Relaxed surfaces of Sr3AsBO3 (P63/mmc)

Miller indices refer to the conventional cell with roughly a = 5.3 Å, c = 12.8 Å. A slab's termination, or an adsorbate's site, needn't be the most stable one. Unless it was free, the lattice is the bulk crystal's, which may come from another functional.

A (10-12) slab (6 As, 6 B, 18 O and 18 Sr atoms), relaxed in r2SCAN+rVV10:
48
Lattice="5.2649 0 0 0 15.8104 0 0 0 26.5741" pbc="T T F"
O 2.632 2.362 7.593
Sr 0 2.778 7.89
Sr 0 7.712 8.177
B 2.632 1.688 8.771
Sr 0 15.016 9.227
O 1.428 1.332 9.405
O 3.837 1.332 9.405
O 1.415 9.021 9.484
O 3.85 9.021 9.484
As 0 5.214 9.719
As 2.632 13.126 9.683
Sr 0 11.124 9.958
B 2.632 8.72 10.074
Sr 0 2.402 11.307
O 2.632 8.051 11.286
Sr 2.632 0.014 11.429
Sr 2.632 5.484 11.496
Sr 0 7.923 11.535
O 0 15.743 11.551
B 0 14.949 12.686
Sr 2.632 12.508 12.791
O 1.196 14.558 13.242
O 4.069 14.558 13.242
As 2.632 2.646 13.287
O 1.196 6.544 13.332
O 4.069 6.544 13.332
As 0 10.551 13.287
Sr 2.632 8.593 13.783
B 0 6.153 13.888
O 0 5.358 15.023
Sr 0 13.179 15.039
Sr 2.632 5.277 15.145
Sr 2.632 15.617 15.078
Sr 0 2.89 15.267
O 2.632 13.05 15.288
B 2.632 12.381 16.5
Sr 0 9.977 16.616
As 0 0.077 16.855
As 2.632 7.976 16.892
O 1.415 12.08 17.09
O 3.85 12.08 17.09
O 1.428 3.959 17.169
O 3.837 3.959 17.169
Sr 0 6.085 17.348
B 2.632 3.603 17.803
Sr 0 13.39 18.397
Sr 0 2.513 18.684
O 2.632 2.93 18.981

A (10-12) slab (6 As, 6 B, 18 O and 18 Sr atoms), relaxed in r2SCAN+rVV10 with the first 16 atoms held:
48
Lattice="5.2649 0 0 0 15.8104 0 0 0 25.4805" pbc="T T F"
B 0 14.942 11.425
Sr 2.632 12.516 11.573
As 2.632 2.646 12.045
As 0 10.551 12.045
O 1.194 14.544 11.988
O 4.071 14.544 11.988
O 1.194 6.558 12.103
O 4.071 6.558 12.103
Sr 2.632 8.585 12.518
B 0 6.16 12.666
O 0 5.364 13.793
Sr 2.632 15.614 13.76
Sr 2.632 5.283 13.908
Sr 0 13.188 13.908
O 2.632 13.107 14.023
Sr 0 2.858 14.056
Sr 0 15.109 7.845
B 2.632 1.524 7.956
O 1.384 1.457 8.082
O 3.881 1.457 8.082
Sr 0 11.306 8.333
As 2.632 13.492 8.343
O 1.435 9.569 8.625
O 3.83 9.569 8.625
As 0 5.203 8.74
B 2.632 9.125 9.065
Sr 0 8.137 9.93
Sr 0 2.506 9.974
O 2.632 8.13 10.088
Sr 2.632 5.706 10.215
O 0 15.759 10.304
Sr 2.632 15.751 10.326
B 2.632 12.333 15.166
Sr 0 9.913 15.298
As 2.632 7.865 15.731
O 1.45 11.951 15.755
O 3.815 11.951 15.755
As 0 0.082 15.875
O 1.427 3.949 16.055
O 3.838 3.949 16.055
Sr 0 6.148 16.091
B 2.632 3.482 16.544
Sr 2.632 0.11 17.534
O 2.632 2.517 17.563
Sr 0 2.692 17.588
Sr 2.632 10.227 17.59
Sr 0 12.667 17.555
O 0 10.415 17.765

A (10-13) slab (8 As, 8 B, 24 O and 24 Sr atoms), relaxed in r2SCAN+rVV10 with the first 23 atoms held:
64
Lattice="5.2649 0 0 2.6324 18.8126 0 0 0 28.2562" pbc="T T F"
B 2.632 16.609 11.874
Sr 2.632 4.244 12.06
O 2.632 6.753 12.299
O 3.827 16.108 12.347
O 6.703 16.108 12.347
Sr 5.265 6.65 12.395
As 2.632 1.118 13.178
O 1.194 4.941 14.009
O 4.071 4.941 14.009
Sr 2.632 14.399 13.961
O 5.265 14.297 14.057
Sr 5.265 16.806 14.296
B 5.265 4.44 14.482
As 5.265 8.867 14.743
Sr 2.632 10.887 14.669
Sr 2.632 6.847 14.817
B 5.265 13.294 15.004
Sr 5.265 0.928 15.191
O 5.265 3.437 15.429
Sr 2.632 3.335 15.526
O 4.071 12.793 15.477
O 6.459 12.793 15.477
As 2.632 16.616 16.308
O 2.632 2.056 7.575
Sr 5.265 2.422 7.918
O 4.058 11.633 7.979
O 6.472 11.633 7.979
Sr 2.632 13.51 8.109
B 5.265 11.076 8.229
Sr 2.632 17.441 8.487
B 2.632 1.169 8.598
As 5.265 15.598 8.561
O 5.265 9.787 8.885
Sr 5.265 7.372 9.102
O 1.428 0.697 9.155
O 3.837 0.697 9.155
Sr 2.632 10.153 9.18
As 5.265 4.429 10.208
O 1.444 8.186 10.803
O 3.821 8.186 10.803
Sr 5.265 17.742 10.781
O 2.632 17.641 10.952
Sr 5.265 1.316 11.142
B 2.632 7.705 11.311
Sr 5.265 14.198 11.405
Sr 5.265 10.153 11.579
As 2.632 12.099 11.686
Sr 5.265 11.098 16.962
O 2.632 10.896 17.206
O 1.429 1.578 17.343
O 3.836 1.578 17.343
Sr 2.632 13.383 17.508
B 2.632 1.017 17.743
Sr 5.265 3.781 17.838
As 2.632 5.596 17.799
Sr 5.265 7.706 17.912
Sr 5.265 16.215 18.029
B 2.632 10.027 18.286
Sr 0 0.003 18.526
O 5.265 18.689 18.556
O 1.414 9.633 18.811
O 3.851 9.633 18.811
As 5.265 13.463 19.215
Sr 5.265 10.756 20.315

A (11-24) slab (10 As, 10 B, 30 O and 30 Sr atoms), relaxed in r2SCAN+rVV10:
80
Lattice="9.119 0 0 0 16.664 0 0 0 25.4126" pbc="T T F"
O 1.867 2.891 7.517
O 7.252 11.223 7.517
Sr 2.659 5.067 7.902
Sr 6.46 13.399 7.902
B 2.673 2.427 8.537
B 6.446 10.759 8.537
Sr 8.997 2.412 8.768
O 3.886 3.006 8.81
Sr 0.122 10.744 8.768
O 5.233 11.338 8.81
As 4.905 6.601 8.887
As 4.214 14.933 8.887
O 2.135 1.51 9.432
O 6.984 9.842 9.432
Sr 7.658 7.498 9.606
Sr 1.461 15.83 9.606
O 6.819 1.701 9.759
O 2.3 10.033 9.759
Sr 5.821 3.928 9.881
Sr 3.298 12.26 9.881
Sr 4.492 0.836 10.41
Sr 4.627 9.168 10.41
O 8.854 0.802 10.639
B 7.467 0.864 10.647
As 0.183 4.93 10.556
O 0.265 9.134 10.639
B 1.652 9.196 10.647
As 8.936 13.262 10.556
O 6.772 0.085 11.541
O 2.347 8.417 11.541
Sr 3.222 6.045 11.588
Sr 5.897 14.377 11.588
O 6.909 8.275 11.807
O 2.21 16.607 11.807
Sr 1.549 2.277 11.867
Sr 7.57 10.609 11.867
As 4.56 3.342 12.706
Sr 0.173 7.508 12.706
O 4.83 7.508 12.706
B 6.192 7.508 12.706
As 4.56 11.674 12.706
B 2.927 15.84 12.706
O 4.289 15.84 12.706
Sr 8.946 15.84 12.706
Sr 7.57 4.407 13.546
Sr 1.549 12.739 13.546
O 6.909 6.741 13.605
O 2.21 15.073 13.605
Sr 5.897 0.639 13.825
Sr 3.222 8.971 13.825
O 2.347 6.598 13.872
O 6.772 14.93 13.872
B 1.652 5.819 14.765
O 0.265 5.882 14.774
B 7.467 14.151 14.765
O 8.854 14.214 14.774
As 8.936 1.754 14.856
As 0.183 10.086 14.856
Sr 4.627 5.847 15.002
Sr 4.492 14.179 15.002
Sr 3.298 2.755 15.531
Sr 5.821 11.087 15.531
O 2.3 4.983 15.654
O 6.819 13.315 15.654
Sr 7.658 7.518 15.806
Sr 1.461 15.85 15.806
O 6.984 5.174 15.981
O 2.135 13.506 15.981
As 4.214 0.083 16.526
As 4.905 8.415 16.526
O 5.233 3.678 16.603
Sr 0.122 4.272 16.644
O 3.886 12.01 16.603
Sr 8.997 12.604 16.644
B 6.446 4.257 16.875
B 2.673 12.589 16.875
Sr 6.46 1.616 17.51
Sr 2.659 9.948 17.51
O 7.252 3.793 17.895
O 1.867 12.125 17.895

A (0001) slab (4 As, 4 B, 12 O and 12 Sr atoms), relaxed in r2SCAN+rVV10 with the first 14 atoms held:
32
Lattice="5.2649 0 0 0 9.119 0 0 0 28.3156" pbc="T T F"
Sr 0 0 12.262
O 1.194 2.35 12.262
O 4.071 2.35 12.262
B 0 3.04 12.262
O 0 4.419 12.262
Sr 2.632 4.56 12.262
O 1.438 6.91 12.262
O 3.827 6.91 12.262
B 2.632 7.599 12.262
O 2.632 8.978 12.262
Sr 2.632 1.52 14.158
Sr 0 6.079 14.158
As 0 0 15.491
As 2.632 4.56 15.491
Sr 2.632 7.586 7.966
As 0 8.927 9.047
As 2.632 4.754 9.143
Sr 2.632 1.63 10.261
Sr 0 5.998 10.344
Sr 2.632 7.669 16.723
Sr 0 2.98 16.839
O 2.632 0.208 18.508
O 1.185 6.735 18.471
O 4.08 6.735 18.471
Sr 2.632 4.744 18.601
B 0 6.077 18.573
Sr 0 8.949 18.649
B 2.632 1.537 18.742
O 0 4.698 18.829
O 1.438 2.241 18.873
O 3.827 2.241 18.873
Sr 0 3.089 20.526

A (0001) slab (6 As, 6 B, 18 O and 18 Sr atoms), relaxed in r2SCAN+rVV10 with the first 21 atoms held:
48
Lattice="9.119 0 0 4.5595 7.8973 0 0 0 28.3156" pbc="T T F"
Sr 0 0 12.262
B 3.04 0 12.262
O 4.419 0 12.262
O 2.35 1.194 12.262
O 6.91 1.438 12.262
Sr 4.56 2.632 12.262
B 7.599 2.632 12.262
O 8.978 2.632 12.262
O 6.91 3.827 12.262
O 2.35 4.071 12.262
B 3.04 5.265 12.262
O 4.419 5.265 12.262
Sr 9.119 5.265 12.262
O 11.469 6.459 12.262
O 6.91 6.703 12.262
Sr 6.079 0 14.158
Sr 1.52 2.632 14.158
Sr 6.079 5.265 14.158
As 0 0 15.491
As 4.56 2.632 15.491
As 9.119 5.265 15.491
Sr 3.04 0 8.004
Sr 7.599 2.632 8.004
As 0.129 0.223 9.057
As 4.688 2.41 9.057
As 8.862 5.265 9.057
Sr 1.582 2.74 10.328
Sr 5.955 5.265 10.328
Sr 10.701 7.79 10.328
Sr 3.04 0 16.759
Sr 7.599 2.632 16.759
Sr 3.04 5.265 16.888
O 6.815 1.111 18.512
O 2.256 1.521 18.512
O 9.309 2.714 18.512
O 6.674 4.072 18.512
O 6.674 6.458 18.512
O 9.309 7.815 18.512
Sr 0.108 0.187 18.63
Sr 4.668 2.445 18.63
B 1.545 2.677 18.637
B 6.028 5.265 18.637
Sr 8.903 5.265 18.63
B 10.665 7.853 18.637
O 2.227 3.857 18.944
O 4.666 5.265 18.944
O 11.346 6.673 18.944
Sr 3.04 5.265 20.51
